Relaxed structures from a DFT study of these cases:
- 1-octanethiol adsorbed on bare Ru(0001)
- the reaction OctSH → C8H17S* + H* (by S-H scission; OctSH = 1-octanethiol) on bare Ru(0001)
- the reaction OctSH → C8H17S* + H* (by C-H scission; OctSH = 1-octanethiol) on bare Ru(0001)

They can include metastable forms and reference structures, such as a clean host or a free molecule. Learned potentials proposed many of the starting structures, and made any amorphous part.

A slab (C8H18Ru100S), relaxed in r2SCAN+rVV10 with the first 50 atoms held:
127
Lattice="13.485 0 0 -6.7425 11.6784 0 0 0 30" pbc="T T F"
Ru 0 1.557 6
Ru 2.697 1.557 6
Ru 5.394 1.557 6
Ru 8.091 1.557 6
Ru 10.788 1.557 6
Ru -1.348 3.893 6
Ru 1.348 3.893 6
Ru 4.045 3.893 6
Ru 6.742 3.893 6
Ru 9.44 3.893 6
Ru -2.697 6.228 6
Ru 0 6.228 6
Ru 2.697 6.228 6
Ru 5.394 6.228 6
Ru 8.091 6.228 6
Ru -4.045 8.564 6
Ru -1.348 8.564 6
Ru 1.348 8.564 6
Ru 4.045 8.564 6
Ru 6.742 8.564 6
Ru -5.394 10.9 6
Ru -2.697 10.9 6
Ru 0 10.9 6
Ru 2.697 10.9 6
Ru 5.394 10.9 6
Ru 1.348 0.779 8.126
Ru 4.045 0.779 8.126
Ru 6.742 0.779 8.126
Ru 9.44 0.779 8.126
Ru 12.136 0.779 8.126
Ru 0 3.114 8.126
Ru 2.697 3.114 8.126
Ru 5.394 3.114 8.126
Ru 8.091 3.114 8.126
Ru 10.788 3.114 8.126
Ru -1.348 5.45 8.126
Ru 1.348 5.45 8.126
Ru 4.045 5.45 8.126
Ru 6.742 5.45 8.126
Ru 9.44 5.45 8.126
Ru -2.697 7.786 8.126
Ru 0 7.786 8.126
Ru 2.697 7.786 8.126
Ru 5.394 7.786 8.126
Ru 8.091 7.786 8.126
Ru -4.045 10.121 8.126
Ru -1.348 10.121 8.126
Ru 1.348 10.121 8.126
Ru 4.045 10.121 8.126
Ru 6.742 10.121 8.126
Ru 0.001 1.555 10.249
Ru 5.398 1.558 10.249
Ru 10.788 1.553 10.248
Ru -1.351 3.898 10.237
Ru 1.356 3.904 10.241
Ru 6.739 3.893 10.25
Ru 0.003 6.228 10.248
Ru -4.045 8.56 10.249
Ru -2.692 10.898 10.25
Ru 2.693 1.559 10.251
Ru 8.091 1.555 10.257
Ru 4.048 3.89 10.255
Ru 9.437 3.893 10.253
Ru -2.696 6.231 10.254
Ru 2.696 6.232 10.257
Ru 5.394 6.229 10.252
Ru 8.089 6.23 10.25
Ru -1.349 8.566 10.253
Ru 1.349 8.564 10.254
Ru 4.044 8.565 10.261
Ru 6.744 8.565 10.256
Ru -5.399 10.901 10.251
Ru 0 10.898 10.256
Ru 2.696 10.899 10.252
Ru 5.389 10.892 10.258
Ru 1.4 0.745 12.297
Ru 4.045 0.776 12.302
Ru 6.746 0.781 12.304
Ru 9.414 0.784 12.303
Ru 0.001 3.124 12.336
Ru 2.718 3.114 12.298
Ru 5.39 3.111 12.304
Ru 8.088 3.113 12.304
Ru 10.732 3.146 12.283
Ru 4.053 5.448 12.3
Ru -1.36 5.471 12.299
Ru 1.346 5.459 12.295
Ru 6.741 5.451 12.301
Ru 9.44 5.451 12.303
Ru -2.697 7.782 12.303
Ru -0.007 7.78 12.304
Ru 2.698 7.778 12.313
Ru 5.402 7.78 12.302
Ru 8.091 7.791 12.305
Ru -4.046 10.123 12.301
Ru -1.353 10.122 12.304
Ru 1.338 10.124 12.307
Ru 4.037 10.117 12.313
Ru 6.756 10.1 12.301
Ru 12.148 0.766 12.373
S -0.714 2.048 14.24
H 2.919 7.663 14.694
H 2.066 2.962 14.814
H 3.825 10.058 14.775
H 2.447 5.277 14.915
H 11.829 2.683 14.989
H 1.337 9.504 15.003
H 0.103 4.512 15.263
H 0.603 6.953 15.251
H 0.995 0.84 15.364
C 0.494 1.776 15.623
H 2.917 11.303 15.64
C 1.479 2.924 15.747
C 2.505 7.846 15.713
C 3.241 10.261 15.69
C 2.069 9.299 15.803
C 1.946 5.394 15.891
C 0.885 4.305 16.006
C 1.414 6.82 15.983
H 3.355 7.671 16.385
H -0.116 1.626 16.517
H 2.194 2.661 16.535
H 3.933 10.147 16.528
H 2.728 5.239 16.644
H 1.536 9.472 16.745
H 0.403 4.337 16.991
H 0.972 6.998 16.971

A slab (C8H18Ru100S), relaxed in r2SCAN+rVV10 with the first 50 atoms held:
127
Lattice="13.485 0 0 -6.7425 11.6784 0 0 0 30" pbc="T T F"
Ru 0 1.557 6
Ru 2.697 1.557 6
Ru 5.394 1.557 6
Ru 8.091 1.557 6
Ru 10.788 1.557 6
Ru -1.348 3.893 6
Ru 1.348 3.893 6
Ru 4.045 3.893 6
Ru 6.742 3.893 6
Ru 9.44 3.893 6
Ru -2.697 6.228 6
Ru 0 6.228 6
Ru 2.697 6.228 6
Ru 5.394 6.228 6
Ru 8.091 6.228 6
Ru -4.045 8.564 6
Ru -1.348 8.564 6
Ru 1.348 8.564 6
Ru 4.045 8.564 6
Ru 6.742 8.564 6
Ru -5.394 10.9 6
Ru -2.697 10.9 6
Ru 0 10.9 6
Ru 2.697 10.9 6
Ru 5.394 10.9 6
Ru 1.348 0.779 8.126
Ru 4.045 0.779 8.126
Ru 6.742 0.779 8.126
Ru 9.44 0.779 8.126
Ru 12.136 0.779 8.126
Ru 0 3.114 8.126
Ru 2.697 3.114 8.126
Ru 5.394 3.114 8.126
Ru 8.091 3.114 8.126
Ru 10.788 3.114 8.126
Ru -1.348 5.45 8.126
Ru 1.348 5.45 8.126
Ru 4.045 5.45 8.126
Ru 6.742 5.45 8.126
Ru 9.44 5.45 8.126
Ru -2.697 7.786 8.126
Ru 0 7.786 8.126
Ru 2.697 7.786 8.126
Ru 5.394 7.786 8.126
Ru 8.091 7.786 8.126
Ru -4.045 10.121 8.126
Ru -1.348 10.121 8.126
Ru 1.348 10.121 8.126
Ru 4.045 10.121 8.126
Ru 6.742 10.121 8.126
Ru 0 1.559 10.245
Ru 5.394 1.56 10.25
Ru 10.784 1.556 10.249
Ru -1.349 3.889 10.243
Ru 4.047 3.894 10.25
Ru 1.347 8.562 10.249
Ru -5.399 10.9 10.245
Ru 2.697 10.902 10.248
Ru 2.696 1.555 10.257
Ru 8.091 1.555 10.259
Ru 1.345 3.893 10.259
Ru 6.741 3.893 10.255
Ru 9.443 3.895 10.262
Ru -2.698 6.232 10.254
Ru -0.002 6.23 10.251
Ru 2.697 6.229 10.25
Ru 5.393 6.227 10.255
Ru 8.088 6.228 10.252
Ru -4.043 8.561 10.252
Ru -1.35 8.564 10.254
Ru 4.042 8.56 10.257
Ru 6.745 8.565 10.257
Ru -2.694 10.899 10.251
Ru -0.002 10.899 10.251
Ru 5.394 10.896 10.252
Ru 1.38 0.785 12.294
Ru 4.044 0.776 12.304
Ru 6.743 0.776 12.304
Ru 9.409 0.78 12.297
Ru 0.021 3.138 12.3
Ru 2.7 3.116 12.304
Ru 5.387 3.11 12.302
Ru 8.088 3.105 12.308
Ru 10.773 3.134 12.294
Ru -1.346 5.447 12.302
Ru 4.033 5.445 12.301
Ru 6.732 5.445 12.305
Ru 1.345 5.451 12.304
Ru 9.451 5.453 12.312
Ru -2.69 7.792 12.303
Ru 0.001 7.786 12.304
Ru 2.684 7.78 12.3
Ru 5.386 7.777 12.303
Ru 8.099 7.799 12.306
Ru -4.042 10.129 12.302
Ru -1.35 10.122 12.303
Ru 1.342 10.123 12.302
Ru 4.025 10.108 12.298
Ru 6.765 10.111 12.295
Ru 12.133 0.771 12.374
H 4.169 9.944 14.511
H 5.45 7.758 14.637
S 12.25 1.106 14.687
H 6.766 5.576 14.705
H 9.238 5.578 14.669
H 7.936 7.805 14.706
H 6.62 9.98 14.789
H 8.038 3.347 14.894
H -0.04 0.624 15.106
C 4.593 10.195 15.508
H 10.2 0.354 15.56
H 9.646 3.328 15.63
C 8.704 5.286 15.599
C 7.33 5.933 15.594
C 7.36 7.452 15.587
C 5.978 8.082 15.562
C 5.987 9.602 15.617
C 11.22 0.007 15.745
C 8.651 3.773 15.703
H 3.917 9.696 16.213
H 9.313 5.705 16.409
H 5.367 7.682 16.38
H 6.748 5.576 16.453
H 7.923 7.817 16.455
H 6.474 9.938 16.542
H 8.195 3.458 16.646
H 11.496 0.271 16.769

A slab (C8H18Ru100S), relaxed in r2SCAN+rVV10 with the first 50 atoms held:
127
Lattice="13.485 0 0 -6.7425 11.6784 0 0 0 30" pbc="T T F"
Ru 0 1.557 6
Ru 2.697 1.557 6
Ru 5.394 1.557 6
Ru 8.091 1.557 6
Ru 10.788 1.557 6
Ru -1.348 3.893 6
Ru 1.348 3.893 6
Ru 4.045 3.893 6
Ru 6.742 3.893 6
Ru 9.44 3.893 6
Ru -2.697 6.228 6
Ru 0 6.228 6
Ru 2.697 6.228 6
Ru 5.394 6.228 6
Ru 8.091 6.228 6
Ru -4.045 8.564 6
Ru -1.348 8.564 6
Ru 1.348 8.564 6
Ru 4.045 8.564 6
Ru 6.742 8.564 6
Ru -5.394 10.9 6
Ru -2.697 10.9 6
Ru 0 10.9 6
Ru 2.697 10.9 6
Ru 5.394 10.9 6
Ru 1.348 0.779 8.126
Ru 4.045 0.779 8.126
Ru 6.742 0.779 8.126
Ru 9.44 0.779 8.126
Ru 12.136 0.779 8.126
Ru 0 3.114 8.126
Ru 2.697 3.114 8.126
Ru 5.394 3.114 8.126
Ru 8.091 3.114 8.126
Ru 10.788 3.114 8.126
Ru -1.348 5.45 8.126
Ru 1.348 5.45 8.126
Ru 4.045 5.45 8.126
Ru 6.742 5.45 8.126
Ru 9.44 5.45 8.126
Ru -2.697 7.786 8.126
Ru 0 7.786 8.126
Ru 2.697 7.786 8.126
Ru 5.394 7.786 8.126
Ru 8.091 7.786 8.126
Ru -4.045 10.121 8.126
Ru -1.348 10.121 8.126
Ru 1.348 10.121 8.126
Ru 4.045 10.121 8.126
Ru 6.742 10.121 8.126
Ru 0.012 1.556 10.249
Ru 2.702 1.56 10.247
Ru 8.081 1.558 10.242
Ru 10.788 1.553 10.237
Ru -0.003 6.229 10.248
Ru -4.045 8.562 10.249
Ru 1.344 8.563 10.245
Ru 6.743 8.558 10.244
Ru -2.697 10.9 10.249
Ru 2.688 10.906 10.243
Ru 5.393 1.555 10.256
Ru -1.35 3.884 10.264
Ru 1.35 3.896 10.261
Ru 4.044 3.895 10.252
Ru 6.744 3.895 10.256
Ru 9.443 3.885 10.266
Ru -2.696 6.229 10.25
Ru 2.696 6.227 10.259
Ru 5.394 6.229 10.251
Ru 8.091 6.229 10.252
Ru -1.349 8.561 10.252
Ru 4.048 8.552 10.252
Ru -5.394 10.902 10.252
Ru -0.001 10.901 10.252
Ru 5.402 10.902 10.266
Ru 1.379 0.774 12.315
Ru 4.045 0.775 12.303
Ru 6.735 0.778 12.302
Ru 9.418 0.764 12.347
Ru 0.023 3.136 12.31
Ru 2.709 3.11 12.301
Ru 5.395 3.111 12.302
Ru 8.063 3.134 12.298
Ru 10.786 3.153 12.322
Ru 4.06 5.446 12.298
Ru 6.747 5.448 12.305
Ru -1.363 5.462 12.298
Ru 1.339 5.452 12.311
Ru 9.44 5.455 12.303
Ru -2.697 7.784 12.302
Ru -0.017 7.795 12.294
Ru 2.694 7.775 12.302
Ru 5.405 7.78 12.3
Ru 8.089 7.788 12.301
Ru -4.035 10.114 12.302
Ru -1.351 10.12 12.301
Ru 1.307 10.125 12.287
Ru 4.043 10.084 12.281
Ru 6.766 10.085 12.32
Ru 12.123 0.776 12.378
H -6.727 11.673 13.365
S 10.748 1.075 14.246
H 3.168 10.021 14.188
H 2.377 7.896 14.467
H 1.354 5.671 14.56
H 0.172 3.41 14.659
H 2.695 3.667 14.998
H 3.765 6.048 15.272
C 3.289 10.21 15.286
H 5.291 11.043 15.349
H 4.634 8.542 15.49
C 4.254 11.355 15.483
H 0.879 2.093 15.61
C 0.684 3.167 15.61
C 1.708 5.476 15.602
C 2.594 7.83 15.563
H 2.279 10.509 15.588
C 1.958 3.985 15.753
C 2.907 6.375 15.877
C 3.666 8.862 15.896
H 1.643 8.121 16.026
H 0.861 5.783 16.228
H -0.035 3.396 16.401
H 10.881 0.146 16.462
H 2.421 3.783 16.726
H 3.209 6.271 16.926
H 3.783 8.944 16.983

A slab (C8H18Ru100S), relaxed in r2SCAN+rVV10 with the first 50 atoms held:
127
Lattice="13.485 0 0 -6.7425 11.6784 0 0 0 30" pbc="T T F"
Ru 0 1.557 6
Ru 2.697 1.557 6
Ru 5.394 1.557 6
Ru 8.091 1.557 6
Ru 10.788 1.557 6
Ru -1.348 3.893 6
Ru 1.348 3.893 6
Ru 4.045 3.893 6
Ru 6.742 3.893 6
Ru 9.44 3.893 6
Ru -2.697 6.228 6
Ru 0 6.228 6
Ru 2.697 6.228 6
Ru 5.394 6.228 6
Ru 8.091 6.228 6
Ru -4.045 8.564 6
Ru -1.348 8.564 6
Ru 1.348 8.564 6
Ru 4.045 8.564 6
Ru 6.742 8.564 6
Ru -5.394 10.9 6
Ru -2.697 10.9 6
Ru 0 10.9 6
Ru 2.697 10.9 6
Ru 5.394 10.9 6
Ru 1.348 0.779 8.126
Ru 4.045 0.779 8.126
Ru 6.742 0.779 8.126
Ru 9.44 0.779 8.126
Ru 12.136 0.779 8.126
Ru 0 3.114 8.126
Ru 2.697 3.114 8.126
Ru 5.394 3.114 8.126
Ru 8.091 3.114 8.126
Ru 10.788 3.114 8.126
Ru -1.348 5.45 8.126
Ru 1.348 5.45 8.126
Ru 4.045 5.45 8.126
Ru 6.742 5.45 8.126
Ru 9.44 5.45 8.126
Ru -2.697 7.786 8.126
Ru 0 7.786 8.126
Ru 2.697 7.786 8.126
Ru 5.394 7.786 8.126
Ru 8.091 7.786 8.126
Ru -4.045 10.121 8.126
Ru -1.348 10.121 8.126
Ru 1.348 10.121 8.126
Ru 4.045 10.121 8.126
Ru 6.742 10.121 8.126
Ru 5.395 1.56 10.244
Ru 8.097 1.566 10.247
Ru 1.345 3.894 10.249
Ru 6.744 3.893 10.247
Ru 2.697 6.226 10.25
Ru -4.044 8.564 10.25
Ru -1.354 8.557 10.246
Ru 1.344 8.563 10.249
Ru 4.05 8.561 10.248
Ru -2.698 10.897 10.245
Ru -0.005 1.559 10.254
Ru 2.694 1.558 10.255
Ru 10.787 1.555 10.257
Ru -1.348 3.892 10.251
Ru 4.046 3.893 10.254
Ru 9.439 3.896 10.255
Ru -2.7 6.229 10.256
Ru 0.001 6.23 10.255
Ru 5.394 6.231 10.253
Ru 8.09 6.23 10.251
Ru 6.741 8.565 10.253
Ru -5.396 10.898 10.258
Ru 0.002 10.899 10.258
Ru 2.694 10.902 10.252
Ru 5.397 10.901 10.252
Ru 1.349 0.784 12.308
Ru 3.994 0.813 12.281
Ru 9.455 0.792 12.297
Ru 12.127 0.786 12.305
Ru -0.002 3.124 12.299
Ru 2.699 3.119 12.303
Ru 5.385 3.135 12.3
Ru 8.093 3.131 12.301
Ru 10.786 3.124 12.302
Ru -1.352 5.448 12.304
Ru 4.045 5.447 12.301
Ru 6.742 5.448 12.303
Ru 1.347 5.456 12.304
Ru 9.439 5.452 12.304
Ru -2.705 7.78 12.304
Ru 0.003 7.759 12.298
Ru 2.699 7.77 12.294
Ru 5.394 7.776 12.301
Ru 8.094 7.785 12.304
Ru -4.061 10.114 12.303
Ru 1.39 10.084 12.304
Ru 4.05 10.11 12.302
Ru 6.752 10.113 12.307
Ru 6.756 0.789 12.365
Ru -1.345 10.111 12.372
S -0.774 11.368 14.231
H 1.562 9.765 14.544
H 4.065 10.113 14.593
H 11.86 0.663 14.728
H 9.231 0.402 14.822
H 0.962 0.842 14.784
H 6.618 10.312 14.808
H 4.954 0.257 14.936
H -4.257 10.557 15.139
C 1.508 10.284 15.53
C 3.988 10.696 15.539
C 2.61 11.33 15.624
C 5.149 11.671 15.612
C 0.931 0.27 15.731
C 6.502 10.983 15.683
C 0.103 10.785 15.771
H 3.077 0.313 15.996
C -4.476 11.259 15.953
H 1.711 9.477 16.243
H -0.554 10.004 16.156
H 4.092 9.938 16.326
H 0.082 11.645 16.443
H 11.768 0.659 16.475
H 0.759 1.021 16.511
H 9.259 0.204 16.567
H 6.53 10.319 16.557
H -4.473 10.694 16.889

A slab (C8H18Ru100S), relaxed in r2SCAN+rVV10 with the first 50 atoms held:
127
Lattice="13.485 0 0 -6.7425 11.6784 0 0 0 30" pbc="T T F"
Ru 0 1.557 6
Ru 2.697 1.557 6
Ru 5.394 1.557 6
Ru 8.091 1.557 6
Ru 10.788 1.557 6
Ru -1.348 3.893 6
Ru 1.348 3.893 6
Ru 4.045 3.893 6
Ru 6.742 3.893 6
Ru 9.44 3.893 6
Ru -2.697 6.228 6
Ru 0 6.228 6
Ru 2.697 6.228 6
Ru 5.394 6.228 6
Ru 8.091 6.228 6
Ru -4.045 8.564 6
Ru -1.348 8.564 6
Ru 1.348 8.564 6
Ru 4.045 8.564 6
Ru 6.742 8.564 6
Ru -5.394 10.9 6
Ru -2.697 10.9 6
Ru 0 10.9 6
Ru 2.697 10.9 6
Ru 5.394 10.9 6
Ru 1.348 0.779 8.126
Ru 4.045 0.779 8.126
Ru 6.742 0.779 8.126
Ru 9.44 0.779 8.126
Ru 12.136 0.779 8.126
Ru 0 3.114 8.126
Ru 2.697 3.114 8.126
Ru 5.394 3.114 8.126
Ru 8.091 3.114 8.126
Ru 10.788 3.114 8.126
Ru -1.348 5.45 8.126
Ru 1.348 5.45 8.126
Ru 4.045 5.45 8.126
Ru 6.742 5.45 8.126
Ru 9.44 5.45 8.126
Ru -2.697 7.786 8.126
Ru 0 7.786 8.126
Ru 2.697 7.786 8.126
Ru 5.394 7.786 8.126
Ru 8.091 7.786 8.126
Ru -4.045 10.121 8.126
Ru -1.348 10.121 8.126
Ru 1.348 10.121 8.126
Ru 4.045 10.121 8.126
Ru 6.742 10.121 8.126
Ru -0.004 1.556 10.227
Ru 8.085 1.561 10.245
Ru -1.345 3.899 10.249
Ru 1.356 3.903 10.234
Ru -2.699 6.232 10.249
Ru -0.001 6.23 10.249
Ru 1.348 8.564 10.249
Ru 4.044 8.559 10.247
Ru -0.003 10.899 10.249
Ru 10.785 1.548 10.27
Ru 2.689 1.556 10.268
Ru 5.391 1.555 10.254
Ru 4.048 3.892 10.255
Ru 6.742 3.892 10.251
Ru 9.427 3.895 10.252
Ru 2.696 6.233 10.253
Ru 5.395 6.23 10.251
Ru 8.09 6.228 10.261
Ru -4.046 8.567 10.253
Ru -1.352 8.565 10.254
Ru 6.745 8.559 10.262
Ru -5.399 10.907 10.269
Ru -2.698 10.898 10.25
Ru 2.696 10.901 10.253
Ru 5.388 10.892 10.254
Ru 1.379 0.764 12.346
Ru 4.052 0.774 12.303
Ru 6.74 0.778 12.301
Ru 9.392 0.769 12.318
Ru 2.736 3.139 12.294
Ru 5.391 3.111 12.305
Ru 8.069 3.103 12.295
Ru 10.759 3.136 12.3
Ru 0.01 3.16 12.315
Ru 6.723 5.44 12.294
Ru -1.324 5.489 12.29
Ru 1.347 5.455 12.299
Ru 4.042 5.452 12.303
Ru 9.435 5.453 12.309
Ru -2.682 7.795 12.298
Ru -0.003 7.786 12.302
Ru 2.694 7.786 12.301
Ru 5.379 7.783 12.297
Ru 8.095 7.788 12.315
Ru -4.025 10.123 12.301
Ru -1.351 10.12 12.303
Ru 1.334 10.115 12.302
Ru 4.027 10.095 12.317
Ru 6.75 10.075 12.308
Ru 12.117 0.775 12.382
H 10.775 0.001 13.386
S -0.17 1.745 14.112
H 11.34 3.646 14.186
H 9.831 5.416 14.444
H 8.478 7.539 14.558
H 7.172 9.8 14.697
H 10.28 2.474 15.062
C 11.116 3.168 15.181
H 8.662 4.536 15.443
C 9.565 5.155 15.5
H 7.253 6.705 15.514
H 5.898 8.897 15.532
C -1.106 2.43 15.589
C 8.173 7.295 15.603
C 6.826 9.453 15.686
H -0.384 3.095 16.068
C 10.736 4.357 16.067
H 12.18 1.577 16.239
H -1.878 5.017 16.157
C 9.288 6.462 16.227
H -3.277 7.058 16.251
C 7.901 8.598 16.341
H 6.601 10.347 16.272
H -4.652 9.17 16.412
H 10.492 4.012 17.078
H 9.03 6.247 17.272
H 7.605 8.363 17.37

A slab (C8H18Ru100S), relaxed in r2SCAN+rVV10 with the first 50 atoms held:
127
Lattice="13.485 0 0 -6.7425 11.6784 0 0 0 30" pbc="T T F"
Ru 0 1.557 6
Ru 2.697 1.557 6
Ru 5.394 1.557 6
Ru 8.091 1.557 6
Ru 10.788 1.557 6
Ru -1.348 3.893 6
Ru 1.348 3.893 6
Ru 4.045 3.893 6
Ru 6.742 3.893 6
Ru 9.44 3.893 6
Ru -2.697 6.228 6
Ru 0 6.228 6
Ru 2.697 6.228 6
Ru 5.394 6.228 6
Ru 8.091 6.228 6
Ru -4.045 8.564 6
Ru -1.348 8.564 6
Ru 1.348 8.564 6
Ru 4.045 8.564 6
Ru 6.742 8.564 6
Ru -5.394 10.9 6
Ru -2.697 10.9 6
Ru 0 10.9 6
Ru 2.697 10.9 6
Ru 5.394 10.9 6
Ru 1.348 0.779 8.126
Ru 4.045 0.779 8.126
Ru 6.742 0.779 8.126
Ru 9.44 0.779 8.126
Ru 12.136 0.779 8.126
Ru 0 3.114 8.126
Ru 2.697 3.114 8.126
Ru 5.394 3.114 8.126
Ru 8.091 3.114 8.126
Ru 10.788 3.114 8.126
Ru -1.348 5.45 8.126
Ru 1.348 5.45 8.126
Ru 4.045 5.45 8.126
Ru 6.742 5.45 8.126
Ru 9.44 5.45 8.126
Ru -2.697 7.786 8.126
Ru 0 7.786 8.126
Ru 2.697 7.786 8.126
Ru 5.394 7.786 8.126
Ru 8.091 7.786 8.126
Ru -4.045 10.121 8.126
Ru -1.348 10.121 8.126
Ru 1.348 10.121 8.126
Ru 4.045 10.121 8.126
Ru 6.742 10.121 8.126
Ru 5.393 1.56 10.25
Ru -2.691 6.231 10.246
Ru 2.694 6.23 10.248
Ru 8.087 6.228 10.249
Ru -1.352 8.568 10.243
Ru 0.003 10.897 10.246
Ru 0 1.554 10.254
Ru 2.696 1.557 10.255
Ru 8.091 1.56 10.252
Ru 10.791 1.557 10.25
Ru -1.35 3.893 10.259
Ru 1.35 3.893 10.259
Ru 4.046 3.892 10.253
Ru 6.742 3.894 10.253
Ru 9.439 3.891 10.251
Ru 0.002 6.227 10.251
Ru 5.396 6.228 10.252
Ru -4.046 8.562 10.255
Ru 1.349 8.562 10.253
Ru 4.045 8.562 10.257
Ru 6.741 8.566 10.251
Ru -5.395 10.898 10.253
Ru -2.698 10.904 10.255
Ru 2.695 10.901 10.258
Ru 5.394 10.901 10.251
Ru 1.346 0.77 12.306
Ru 4.052 0.789 12.306
Ru 6.754 0.788 12.298
Ru 9.438 0.781 12.305
Ru 12.129 0.773 12.302
Ru -0.005 3.113 12.308
Ru 2.7 3.125 12.307
Ru 5.399 3.118 12.302
Ru 8.091 3.115 12.304
Ru 10.784 3.12 12.305
Ru -1.36 5.429 12.296
Ru 1.361 5.434 12.3
Ru 4.044 5.452 12.306
Ru 6.742 5.45 12.304
Ru 9.442 5.451 12.302
Ru -2.722 7.774 12.29
Ru 2.723 7.784 12.302
Ru 5.392 7.785 12.304
Ru 8.091 7.782 12.303
Ru -4.059 10.113 12.3
Ru -1.356 10.147 12.296
Ru 1.375 10.148 12.298
Ru 4.047 10.124 12.302
Ru 6.738 10.116 12.302
Ru -0.001 7.789 12.384
H -1.343 10.352 14.451
H 4.023 0.677 14.724
S 0.046 7.927 14.737
H 1.574 0.476 14.78
H 0.132 2.571 14.804
H -2.371 7.97 14.861
H -3.76 10.039 14.854
H 2.581 2.78 14.962
H 1.116 4.851 15.2
H -0.026 6.652 15.174
C -1.695 9.953 15.433
C -1.574 8.445 15.451
C 3.533 0.29 15.643
C 2.108 0.812 15.693
C -3.115 10.451 15.652
C 2.019 2.325 15.798
C 0.591 2.844 15.773
H -0.526 4.695 15.865
C 0.507 4.348 15.963
H -1.003 10.399 16.156
H 1.565 0.347 16.526
H 4.12 0.709 16.469
H -0.011 2.33 16.531
H -1.608 8.05 16.469
H -3.519 10.054 16.592
H 2.525 2.664 16.711
H 0.885 4.651 16.943

A slab (C8H18Ru100S), relaxed in r2SCAN+rVV10 with the first 50 atoms held:
127
Lattice="13.485 0 0 -6.7425 11.6784 0 0 0 30" pbc="T T F"
Ru 0 1.557 6
Ru 2.697 1.557 6
Ru 5.394 1.557 6
Ru 8.091 1.557 6
Ru 10.788 1.557 6
Ru -1.348 3.893 6
Ru 1.348 3.893 6
Ru 4.045 3.893 6
Ru 6.742 3.893 6
Ru 9.44 3.893 6
Ru -2.697 6.228 6
Ru 0 6.228 6
Ru 2.697 6.228 6
Ru 5.394 6.228 6
Ru 8.091 6.228 6
Ru -4.045 8.564 6
Ru -1.348 8.564 6
Ru 1.348 8.564 6
Ru 4.045 8.564 6
Ru 6.742 8.564 6
Ru -5.394 10.9 6
Ru -2.697 10.9 6
Ru 0 10.9 6
Ru 2.697 10.9 6
Ru 5.394 10.9 6
Ru 1.348 0.779 8.126
Ru 4.045 0.779 8.126
Ru 6.742 0.779 8.126
Ru 9.44 0.779 8.126
Ru 12.136 0.779 8.126
Ru 0 3.114 8.126
Ru 2.697 3.114 8.126
Ru 5.394 3.114 8.126
Ru 8.091 3.114 8.126
Ru 10.788 3.114 8.126
Ru -1.348 5.45 8.126
Ru 1.348 5.45 8.126
Ru 4.045 5.45 8.126
Ru 6.742 5.45 8.126
Ru 9.44 5.45 8.126
Ru -2.697 7.786 8.126
Ru 0 7.786 8.126
Ru 2.697 7.786 8.126
Ru 5.394 7.786 8.126
Ru 8.091 7.786 8.126
Ru -4.045 10.121 8.126
Ru -1.348 10.121 8.126
Ru 1.348 10.121 8.126
Ru 4.045 10.121 8.126
Ru 6.742 10.121 8.126
Ru -0.001 1.562 10.245
Ru 2.71 1.564 10.241
Ru 5.394 1.558 10.248
Ru 10.779 1.569 10.229
Ru 6.742 3.893 10.25
Ru -2.696 6.227 10.25
Ru 1.347 8.559 10.246
Ru 6.744 8.551 10.245
Ru -5.389 10.897 10.244
Ru 5.391 10.897 10.243
Ru 8.087 1.555 10.259
Ru -1.351 3.891 10.257
Ru 1.352 3.893 10.259
Ru 4.047 3.896 10.256
Ru 9.44 3.897 10.252
Ru 0 6.233 10.254
Ru 2.694 6.228 10.252
Ru 5.39 6.226 10.254
Ru 8.093 6.228 10.254
Ru -4.048 8.562 10.254
Ru -1.345 8.563 10.253
Ru 4.047 8.56 10.254
Ru -2.696 10.902 10.256
Ru -0.001 10.9 10.254
Ru 2.696 10.902 10.259
Ru 1.366 0.791 12.335
Ru 4.055 0.778 12.298
Ru 6.727 0.787 12.325
Ru 9.444 0.79 12.316
Ru 12.127 0.781 12.325
Ru 2.712 3.124 12.298
Ru 5.399 3.119 12.302
Ru 8.09 3.129 12.303
Ru 10.775 3.127 12.298
Ru -0.003 3.152 12.309
Ru -1.361 5.446 12.296
Ru 1.356 5.446 12.302
Ru 6.742 5.446 12.301
Ru 9.441 5.45 12.305
Ru 4.042 5.45 12.307
Ru -2.709 7.784 12.298
Ru -0.002 7.788 12.318
Ru 2.713 7.79 12.3
Ru 5.386 7.773 12.299
Ru 8.098 7.774 12.3
Ru -4.008 10.098 12.298
Ru -1.368 10.125 12.304
Ru 1.361 10.114 12.317
Ru 4.017 10.09 12.3
Ru 6.739 10.096 12.344
H 8.093 0.006 13.386
S -0.005 0.023 14.028
H 0.121 7.853 14.513
H 0.131 2.868 14.734
H 0.255 5.373 14.796
H -1.939 9.189 15.139
H -1.882 6.624 15.265
H -1.871 4.158 15.364
H -0.447 10.099 15.398
H 11.548 1.628 15.481
C -0.224 7.945 15.574
C -1.017 9.228 15.731
C 13.204 0.315 15.828
C -0.207 2.876 15.789
C -0.186 5.416 15.809
C -1.006 6.692 15.927
C -1 4.15 16.036
C 12.469 1.621 16.077
H 0.71 7.991 16.145
H 5.885 11.127 16.157
H 0.71 0.287 16.286
H 0.716 2.876 16.383
H 0.664 5.448 16.501
H -1.301 9.388 16.774
H -1.403 6.787 16.947
H 12.162 1.623 17.13
H -1.4 4.146 17.058
